Relaxed structures: Ba2MgF6

In Ba2MgF6, every Mg atom was replaced by Ca or Cd. Each began in the structure of Ba2MgF6, and the atoms and the lattice relaxed within its symmetry.

Ba2MgF6 (I4/mmm), relaxed in HSE06 (VASP):
{"group": "I4/mmm", "cell": {"a": 4.042, "c": 16.537}, "sites": [["Ba", "4e", 0, 0, 0.3483], ["F", "4c", 0, 0.5, 0], ["F", "4d", 0, 0.5, 0.25], ["F", "4e", 0, 0, 0.1166], ["Mg", "2a", 0, 0, 0]]}

Ba2MgF6 (I4/mmm), relaxed in PBEsol (GPAW):
{"group": "I4/mmm", "cell": {"a": 4.028, "c": 16.337}, "sites": [["Ba", "4e", 0, 0, 0.349], ["F", "4c", 0, 0.5, 0], ["F", "4d", 0, 0.5, 0.25], ["F", "4e", 0, 0, 0.1184], ["Mg", "2a", 0, 0, 0]]}

Ba2MgF6 (I4/mmm), relaxed in r2SCAN (VASP):
{"group": "I4/mmm", "cell": {"a": 4.023, "c": 16.366}, "sites": [["Ba", "4e", 0, 0, 0.3497], ["F", "4c", 0, 0.5, 0], ["F", "4d", 0, 0.5, 0.25], ["F", "4e", 0, 0, 0.1173], ["Mg", "2a", 0, 0, 0]]}

Ba2MgF6 (I4/mmm), relaxed in vdW-DF2 (SIESTA):
{"group": "I4/mmm", "cell": {"a": 4.135, "c": 16.528}, "sites": [["Ba", "4e", 0, 0, 0.3495], ["F", "4c", 0, 0.5, 0], ["F", "4d", 0, 0.5, 0.25], ["F", "4e", 0, 0, 0.1183], ["Mg", "2a", 0, 0, 0]]}

Ba2CaF6 (I4/mmm), unstable to distortion according to a learned potential, relaxed in PBEsol (GPAW) (doubtful: two programs disagree under PBEsol):
{"group": "I4/mmm", "cell": {"a": 4.372, "c": 15.718}, "sites": [["Ba", "4e", 0, 0, 0.3375], ["Ca", "2a", 0, 0, 0], ["F", "4c", 0, 0.5, 0], ["F", "4d", 0, 0.5, 0.25], ["F", "4e", 0, 0, 0.1386]]}

Ba2CaF6 (I4/mmm), unstable to distortion according to a learned potential, relaxed in r2SCAN (VASP) (doubtful: two programs disagree under PBEsol):
{"group": "I4/mmm", "cell": {"a": 4.413, "c": 15.553}, "sites": [["Ba", "4e", 0, 0, 0.3372], ["Ca", "2a", 0, 0, 0], ["F", "4c", 0, 0.5, 0], ["F", "4d", 0, 0.5, 0.25], ["F", "4e", 0, 0, 0.1406]]}

Ba2CaF6 (I4/mmm), unstable to distortion according to a learned potential, relaxed in vdW-DF2 (SIESTA):
{"group": "I4/mmm", "cell": {"a": 4.458, "c": 15.891}, "sites": [["Ba", "4e", 0, 0, 0.3395], ["Ca", "2a", 0, 0, 0], ["F", "4c", 0, 0.5, 0], ["F", "4d", 0, 0.5, 0.25], ["F", "4e", 0, 0, 0.1386]]}

Ba2CdF6 (I4/mmm), unstable to distortion according to a learned potential, relaxed in HSE06 (VASP) (doubtful: two programs disagree under PBEsol):
{"group": "I4/mmm", "cell": {"a": 4.411, "c": 15.827}, "sites": [["Ba", "4e", 0, 0, 0.3377], ["Cd", "2a", 0, 0, 0], ["F", "4c", 0, 0.5, 0], ["F", "4d", 0, 0.5, 0.25], ["F", "4e", 0, 0, 0.1373]]}

Ba2CdF6 (I4/mmm), unstable to distortion according to a learned potential, relaxed in PBEsol (GPAW) (doubtful: two programs disagree under PBEsol):
{"group": "I4/mmm", "cell": {"a": 4.393, "c": 15.345}, "sites": [["Ba", "4e", 0, 0, 0.3397], ["Cd", "2a", 0, 0, 0], ["F", "4c", 0, 0.5, 0], ["F", "4d", 0, 0.5, 0.25], ["F", "4e", 0, 0, 0.1395]]}

Ba2CdF6 (I4/mmm), unstable to distortion according to a learned potential, relaxed in vdW-DF2 (SIESTA):
{"group": "I4/mmm", "cell": {"a": 4.509, "c": 15.377}, "sites": [["Ba", "4e", 0, 0, 0.3407], ["Cd", "2a", 0, 0, 0], ["F", "4c", 0, 0.5, 0], ["F", "4d", 0, 0.5, 0.25], ["F", "4e", 0, 0, 0.1417]]}

Ba2CdF6 (I4/mmm), held on the lattice of Ba2MgF6, relaxed in HSE06 (VASP):
{"group": "I4/mmm", "cell": {"a": 4.042, "c": 16.536}, "sites": [["Ba", "4e", 0, 0, 0.3434], ["Cd", "2a", 0, 0, 0], ["F", "4c", 0, 0.5, 0], ["F", "4d", 0, 0.5, 0.25], ["F", "4e", 0, 0, 0.1337]]}

Ba2CdF6 (I4/mmm), held on the lattice of Ba2MgF6, relaxed in PBEsol (GPAW):
{"group": "I4/mmm", "cell": {"a": 4.028, "c": 16.337}, "sites": [["Ba", "4e", 0, 0, 0.3449], ["Cd", "2a", 0, 0, 0], ["F", "4c", 0, 0.5, 0], ["F", "4d", 0, 0.5, 0.25], ["F", "4e", 0, 0, 0.1343]]}

Ba2CdF6 (I4/mmm), held on the lattice of Ba2MgF6, relaxed in r2SCAN (VASP):
{"group": "I4/mmm", "cell": {"a": 4.023, "c": 16.367}, "sites": [["Ba", "4e", 0, 0, 0.345], ["Cd", "2a", 0, 0, 0], ["F", "4c", 0, 0.5, 0], ["F", "4d", 0, 0.5, 0.25], ["F", "4e", 0, 0, 0.1348]]}

Ba2CdF6 (I4/mmm), held on the lattice of Ba2MgF6, relaxed in vdW-DF2 (SIESTA):
{"group": "I4/mmm", "cell": {"a": 4.135, "c": 16.531}, "sites": [["Ba", "4e", 0, 0, 0.3453], ["Cd", "2a", 0, 0, 0], ["F", "4c", 0, 0.5, 0], ["F", "4d", 0, 0.5, 0.25], ["F", "4e", 0, 0, 0.1348]]}
